Relaxed crystal structures

SrPO3F (P21/c), relaxed in r2SCAN:
{"group": "P2_1/n", "cell": {"a": 6.886, "b": 7.322, "c": 6.728, "beta": 103.86}, "sites": [["Sr", "4e", 0.2801, 0.1486, 0.0891], ["P", "4e", 0.3121, 0.1826, 0.6206], ["F", "4e", 0.2393, 0.0166, 0.4566], ["O", "4e", 0.3805, 0.3239, 0.4878], ["O", "4e", 0.4808, 0.1061, 0.784], ["O", "4e", 0.1317, 0.2224, 0.7016]]}

Sr(PF6)F (P-1), relaxed in r2SCAN:
{"group": "P-1", "cell": {"a": 4.606, "b": 7.033, "c": 7.565, "alpha": 104.48, "beta": 85.73, "gamma": 98.15}, "sites": [["Sr", "2i", 0.2626, 0.1838, 0.169], ["P", "2i", 0.8375, 0.6858, 0.3134], ["F", "2i", 0.7558, 0.1029, 0.0884], ["F", "2i", 0.0596, 0.8809, 0.297], ["F", "2i", 0.6187, 0.4864, 0.3256], ["F", "2i", -0.026, 0.6914, 0.5065], ["F", "2i", 0.6999, 0.6799, 0.1203], ["F", "2i", 0.0784, 0.5483, 0.2067], ["F", "2i", 0.5985, 0.819, 0.422]]}

Sr(PF6)Cl (P4/nmm), relaxed in r2SCAN:
{"group": "P4/nmm", "origin": 2, "cell": {"a": 5.42, "c": 8.943}, "sites": [["Sr", "2c", 0.25, 0.25, 0.1572], ["Cl", "2a", 0.75, 0.25, 0], ["P", "2c", 0.25, 0.25, 0.6819], ["F", "2c", 0.25, 0.25, 0.8618], ["F", "2c", 0.25, 0.25, 0.5052], ["F", "8j", 0.538, 0.538, 0.3156]]}

Sr(PF6)F (P4/nmm), relaxed in r2SCAN:
{"group": "P4/nmm", "origin": 2, "cell": {"a": 4.877, "c": 10}, "sites": [["Sr", "2c", 0.25, 0.25, 0.1095], ["F", "2a", 0.75, 0.25, 0], ["P", "2c", 0.25, 0.25, 0.6986], ["F", "2c", 0.25, 0.25, 0.8652], ["F", "2c", 0.25, 0.25, 0.5428], ["F", "8j", 0.5164, 0.5164, 0.2938]]}

Sr(PF6)F (P21/m), relaxed in r2SCAN:
{"group": "P2_1/m", "cell": {"a": 6.478, "b": 4.835, "c": 7.998, "beta": 103.11}, "sites": [["Sr", "2e", 0.1603, 0.25, 0.1689], ["P", "2e", 0.304, 0.25, 0.7078], ["F", "2e", 0.2609, 0.25, 0.5], ["F", "2e", 0.3487, 0.25, 0.9159], ["F", "2e", 0.8811, 0.25, 0.9212], ["F", "4f", 0.126, 0.0153, 0.6984], ["F", "4f", 0.4821, 0.0157, 0.7157]]}

Sr(PF6)F (P21/c), relaxed in r2SCAN:
{"group": "P2_1/c", "cell": {"a": 7.725, "b": 4.649, "c": 13.497, "beta": 103.36}, "sites": [["Sr", "4e", 0.169, 0.1918, 0.339], ["P", "4e", 0.308, 0.7039, 0.5945], ["F", "4e", 0.0799, 0.6879, 0.306], ["F", "4e", 0.1061, 0.6767, 0.0817], ["F", "4e", 0.2316, 0.0636, 0.0213], ["F", "4e", 0.2884, 0.5155, 0.6918], ["F", "4e", 0.3262, 0.6141, 0.9949], ["F", "4e", 0.3829, 0.5317, 0.1665], ["F", "4e", 0.4906, 0.0845, 0.8936]]}

Sr2(PF6)2ClF (C2), relaxed in r2SCAN:
{"group": "C2", "cell": {"a": 7.394, "b": 7.449, "c": 9.506, "beta": 92.45}, "sites": [["Sr", "4c", 0.2211, 0, 0.1377], ["P", "4c", 0.2362, 0.4739, 0.3034], ["Cl", "2a", 0, 0.7196, 0], ["F", "2a", 0, 0.16, 0], ["F", "4c", 0.0172, 0.4943, 0.2981], ["F", "4c", 0.045, 0.9522, 0.6996], ["F", "4c", 0.2159, 0.2574, 0.3196], ["F", "4c", 0.225, 0.4431, 0.1333], ["F", "4c", 0.2426, 0.1881, 0.7218], ["F", "4c", 0.2462, 0.4982, 0.4674]]}

Sr(PF6)F (P4212), relaxed in r2SCAN:
{"group": "P42_12", "cell": {"a": 4.825, "c": 9.996}, "sites": [["Sr", "2c", 0, 0.5, 0.1107], ["P", "2c", 0, 0.5, 0.6976], ["F", "2a", 0, 0, 0], ["F", "2c", 0, 0.5, 0.5418], ["F", "2c", 0, 0.5, 0.8643], ["F", "8g", 0.1863, 0.7774, 0.7053]]}

Sr(PF6)Cl (Pnma), relaxed in r2SCAN:
{"group": "Pnma", "cell": {"a": 9.121, "b": 5.278, "c": 11.239}, "sites": [["Sr", "4c", 0.1832, 0.25, 0.0601], ["Cl", "4c", 0.8644, 0.25, 0.0411], ["P", "4c", 0.4964, 0.75, 0.2019], ["F", "4c", 0.5999, 0.75, 0.0848], ["F", "4c", 0.3929, 0.75, 0.3167], ["F", "8d", 0.3961, 0.5324, 0.1414], ["F", "8d", 0.599, 0.5329, 0.2603]]}
